Relaxed surfaces of Zr2BSb (P63/mmc)

Miller indices refer to the conventional cell with roughly a = 3.5 Å, c = 14.2 Å. A slab's termination, or an adsorbate's site, needn't be the most stable one. Unless it was free, the lattice is the bulk crystal's, which may come from another functional.

A (0001) slab (2 B, 2 Sb and 4 Zr atoms), relaxed in r2SCAN with the first 3 atoms held:
8
Lattice="3.5593 0 0 -1.7796 3.0824 0 0 0 26.777" pbc="T T F"
Sb 1.78 1.027 12.288
Zr 0 2.055 14.489
B 0 0 15.782
Zr 1.78 1.027 7.575
B 0 0 8.707
Zr 0 2.055 10.035
Zr 1.78 1.027 17.087
Sb 0 2.055 19.466

A (10-10) slab (8 B, 8 Sb and 16 Zr atoms), relaxed in r2SCAN:
32
Lattice="3.5593 0 0 0 13.9786 0 0 0 28.3572" pbc="T T F"
Sb 1.78 3.495 7.15
Zr 0 1.519 8.609
Zr 0 5.47 8.609
B 1.78 0.264 9.587
B 1.78 6.725 9.587
Zr 0 8.101 10.534
Zr 0 12.866 10.534
Sb 0 3.495 10.659
Sb 1.78 10.484 11.086
Zr 1.78 1.379 11.682
Zr 1.78 5.61 11.682
B 0 0.039 12.644
B 0 6.95 12.644
Zr 1.78 8.289 13.591
Zr 1.78 12.679 13.591
Sb 1.78 3.495 13.872
Sb 0 10.484 14.485
Zr 0 1.3 14.766
Zr 0 5.69 14.766
B 1.78 7.029 15.713
B 1.78 13.939 15.713
Zr 0 8.369 16.675
Zr 0 12.599 16.675
Sb 0 3.495 17.272
Sb 1.78 10.484 17.699
Zr 1.78 1.112 17.823
Zr 1.78 5.877 17.823
B 0 7.253 18.77
B 0 13.714 18.77
Zr 1.78 8.508 19.748
Zr 1.78 12.459 19.748
Sb 0 10.484 21.207

A (10-11) slab (8 B, 8 Sb and 16 Zr atoms), relaxed in r2SCAN with the first 13 atoms held:
32
Lattice="3.5593 0 0 1.7796 14.3144 0 0 0 28.0714" pbc="T T F"
B 1.78 12.987 11.764
Zr 1.78 4.456 11.988
Zr 3.559 11.503 12.489
Sb 1.78 9.132 13.019
B 3.559 5.498 13.269
Sb 1.78 1.864 13.52
Zr 1.78 13.807 14.05
Zr 1.78 6.539 14.551
B 3.559 12.323 14.774
Zr 3.559 3.793 14.998
Zr 1.78 10.839 15.499
Sb 3.559 8.468 16.029
B 1.78 4.834 16.279
Sb 1.78 3.273 7.233
Zr 3.559 0.97 8.148
B 3.559 13.841 8.802
Zr 3.559 4.982 9.006
Zr 1.78 12.273 9.498
Sb 3.559 9.852 9.776
B 1.78 6.003 10.228
Sb 3.559 2.55 10.54
Zr 1.78 0.18 11.068
Zr 3.559 7.213 11.399
Sb 3.559 1.098 16.828
Zr 3.559 13.032 17.053
Zr 3.559 5.951 17.563
B 1.78 11.502 17.776
Zr 1.78 3.203 17.939
Zr 3.559 10.064 18.381
B 3.559 4.227 19.304
Sb 1.78 7.832 19.514
Zr 1.78 5.167 20.375

A (10-12) slab (8 B, 8 Sb and 16 Zr atoms), relaxed in r2SCAN:
32
Lattice="3.5593 0 0 0 15.2776 0 0 0 26.3848" pbc="T T F"
Zr 0 4.419 7.621
Sb 0 1.628 7.989
Zr 1.78 14.532 8.765
B 1.78 5.065 8.874
B 0 13.019 9.1
Sb 0 8.915 9.151
Zr 1.78 11.351 9.464
Zr 1.78 3.067 10.256
Zr 0 5.908 10.35
Sb 1.78 0.364 11.387
Zr 0 13.206 11.472
B 0 3.881 11.72
B 1.78 11.604 11.843
Sb 1.78 7.539 12.093
Zr 0 9.979 12.129
Zr 0 1.893 13.214
Zr 1.78 4.678 13.171
Zr 1.78 11.869 14.256
Sb 0 14.31 14.291
B 0 10.244 14.542
B 1.78 2.69 14.665
Zr 1.78 8.642 14.912
Sb 0 6.207 14.998
Zr 1.78 0.663 16.035
Zr 0 3.504 16.129
Zr 0 10.498 16.921
Sb 1.78 12.933 17.234
B 1.78 8.83 17.284
B 0 1.506 17.511
Zr 0 7.317 17.619
Sb 1.78 4.943 18.396
Zr 1.78 2.152 18.764

A (0001) slab (8 B, 8 Sb and 16 Zr atoms), relaxed in r2SCAN:
32
Lattice="6.1649 0 0 0 7.1186 0 0 0 28.9786" pbc="T T F"
Sb 4.221 3.394 7.447
Sb 3.012 5.852 7.377
Zr 5.149 1.917 9.729
Zr 2.181 3.725 9.691
Zr 5.155 5.405 9.669
Zr 2.17 0.071 9.764
B 0.064 0.089 10.887
B 0.075 3.668 10.929
B 3.144 1.905 10.966
B 3.162 5.442 11.03
Zr 4.19 0.106 12.247
Zr 1.084 1.894 12.22
Zr 1.092 5.437 12.239
Zr 4.191 3.675 12.262
Sb 2.121 0.107 14.47
Sb 5.208 1.871 14.498
Sb 2.126 3.661 14.467
Sb 5.203 5.456 14.501
Zr 4.166 0.115 16.749
Zr 1.109 1.898 16.71
Zr 4.174 3.658 16.728
Zr 1.105 5.444 16.717
B 0.08 3.664 17.936
B 0.061 0.126 18.004
B 3.158 1.887 18.042
B 3.145 5.432 18.079
Zr 2.065 0.137 19.241
Zr 5.251 5.408 19.202
Zr 5.266 1.949 19.279
Zr 2.073 3.626 19.297
Sb 1.137 1.617 21.523
Sb 6.117 4.089 21.59
